Relaxed structures from a DFT study of P substituting for Ru at the Σ5 (310)[001] symmetric tilt grain boundary in CsCl-type RuAl

They can include metastable forms and reference structures, such as a clean host or a free molecule. Learned potentials proposed many of the starting structures, and made any amorphous part.

A slab (Al78PRu77, net moment 4.6 μB), relaxed in r2SCAN with the first 24 atoms held:
156
Lattice="8.9491 0 0 0 9.4332 0 0 0 37.64" pbc="T T F"
Al 0.002 8.624 17.707
Al 2.985 8.624 17.707
Al 5.968 8.624 17.707
Ru 1.493 3.805 18.046
Ru 4.476 3.805 18.046
Ru 7.459 3.805 18.046
Al 0.002 1.776 18.647
Al 2.985 1.776 18.647
Al 5.968 1.776 18.647
Ru 0.002 6.536 18.913
Ru 2.985 6.536 18.913
Ru 5.968 6.536 18.913
Ru 1.493 8.679 19.827
Ru 4.476 8.679 19.827
Ru 7.459 8.679 19.827
Al 0.002 4.094 20.071
Al 2.985 4.094 20.071
Al 5.968 4.094 20.071
Ru 1.493 5.921 20.908
Ru 4.476 5.921 20.908
Ru 7.459 5.921 20.908
Al 0.002 0.979 21.171
Al 2.985 0.979 21.171
Al 5.968 0.979 21.171
Ru 3.112 2.691 6.464
Ru 5.844 2.688 6.465
P 0.001 2.475 6.774
Ru 1.517 0.884 7.51
Ru 4.477 0.909 7.503
Ru 7.441 0.881 7.511
Al 2.986 5.407 7.625
Al 5.969 5.407 7.626
Al 0.002 5.477 7.681
Ru 1.463 3.581 8.312
Ru 7.491 3.581 8.312
Ru 4.477 3.564 8.367
Al 0.003 8.4 8.434
Al 3 8.384 8.447
Al 5.953 8.383 8.447
Ru 1.504 6.499 9.269
Ru 4.477 6.473 9.265
Ru 7.451 6.499 9.27
Al 0.003 1.707 9.439
Al 2.965 1.723 9.419
Al 5.99 1.723 9.419
Al 0.003 4.625 10.319
Al 2.971 4.622 10.326
Al 5.984 4.622 10.326
Ru 1.498 9.288 10.324
Ru 4.478 9.292 10.321
Ru 7.457 9.287 10.323
Ru 1.491 2.73 11.217
Ru 4.477 2.731 11.205
Ru 7.464 2.731 11.217
Al 0.003 7.414 11.229
Al 2.988 7.413 11.232
Al 5.966 7.413 11.232
Al 0.002 0.841 12.195
Al 2.986 0.846 12.197
Al 5.968 0.846 12.197
Ru 1.492 5.555 12.197
Ru 4.477 5.555 12.195
Ru 7.462 5.555 12.197
Al 0.002 3.64 13.095
Al 2.987 3.64 13.091
Al 5.965 3.64 13.091
Ru 1.495 8.381 13.125
Ru 4.476 8.383 13.126
Ru 7.458 8.381 13.126
Ru 1.494 1.787 14.082
Ru 4.476 1.788 14.083
Ru 7.458 1.788 14.082
Al 0.002 6.533 14.092
Al 2.986 6.531 14.091
Al 5.966 6.531 14.091
Ru 1.494 4.6 14.953
Ru 4.476 4.6 14.954
Ru 7.458 4.6 14.953
Al 0.002 9.312 14.996
Al 2.985 9.311 14.997
Al 5.968 9.311 14.997
Al 0.002 2.807 15.982
Al 2.985 2.808 15.984
Al 5.968 2.808 15.984
Ru 1.492 7.44 16.046
Ru 4.476 7.439 16.049
Ru 7.46 7.44 16.046
Al 0.001 5.479 16.719
Al 2.984 5.479 16.72
Al 5.968 5.479 16.72
Ru 1.493 0.943 16.872
Ru 4.476 0.942 16.874
Ru 7.46 0.943 16.872
Ru 1.493 2.959 21.758
Ru 4.476 2.959 21.758
Ru 7.46 2.959 21.758
Al 0.002 7.744 21.86
Al 2.985 7.744 21.86
Al 5.967 7.744 21.86
Al 0.002 4.818 22.831
Al 2.985 4.818 22.831
Al 5.968 4.818 22.831
Ru 1.493 0.104 22.896
Ru 4.476 0.104 22.896
Ru 7.459 0.104 22.896
Ru 1.493 6.716 23.721
Ru 4.476 6.716 23.721
Ru 7.459 6.716 23.721
Al 0.002 2.025 23.753
Al 2.985 2.025 23.753
Al 5.968 2.025 23.753
Ru 1.494 3.871 24.693
Ru 4.477 3.871 24.693
Ru 7.46 3.871 24.693
Al 0.002 8.561 24.753
Al 2.985 8.561 24.754
Al 5.968 8.561 24.754
Al 0.003 5.782 25.607
Al 2.986 5.782 25.607
Al 5.969 5.782 25.607
Ru 1.494 1.042 25.653
Ru 4.477 1.042 25.653
Ru 7.46 1.042 25.653
Al 0.003 2.914 26.589
Al 2.986 2.914 26.589
Al 5.969 2.914 26.589
Ru 1.494 7.639 26.612
Ru 4.477 7.639 26.612
Ru 7.46 7.639 26.612
Al 0.004 0.091 27.541
Al 2.987 0.091 27.541
Al 5.97 0.091 27.541
Ru 1.495 4.809 27.464
Ru 4.478 4.809 27.464
Ru 7.461 4.809 27.464
Ru 1.496 2.013 28.548
Ru 4.479 2.013 28.548
Ru 7.462 2.013 28.548
Al 0.003 6.653 28.464
Al 2.986 6.653 28.464
Al 5.969 6.653 28.464
Al 0.004 3.894 29.334
Al 2.987 3.894 29.334
Al 5.97 3.894 29.334
Ru 1.495 8.554 29.495
Ru 4.479 8.554 29.495
Ru 7.462 8.554 29.495
Al 0.003 0.944 30.169
Al 2.986 0.944 30.169
Al 5.969 0.944 30.169
Ru 1.496 5.667 30.341
Ru 4.479 5.667 30.341
Ru 7.462 5.667 30.341
Al 0.003 7.44 31.14
Al 2.986 7.44 31.14
Al 5.969 7.44 31.14
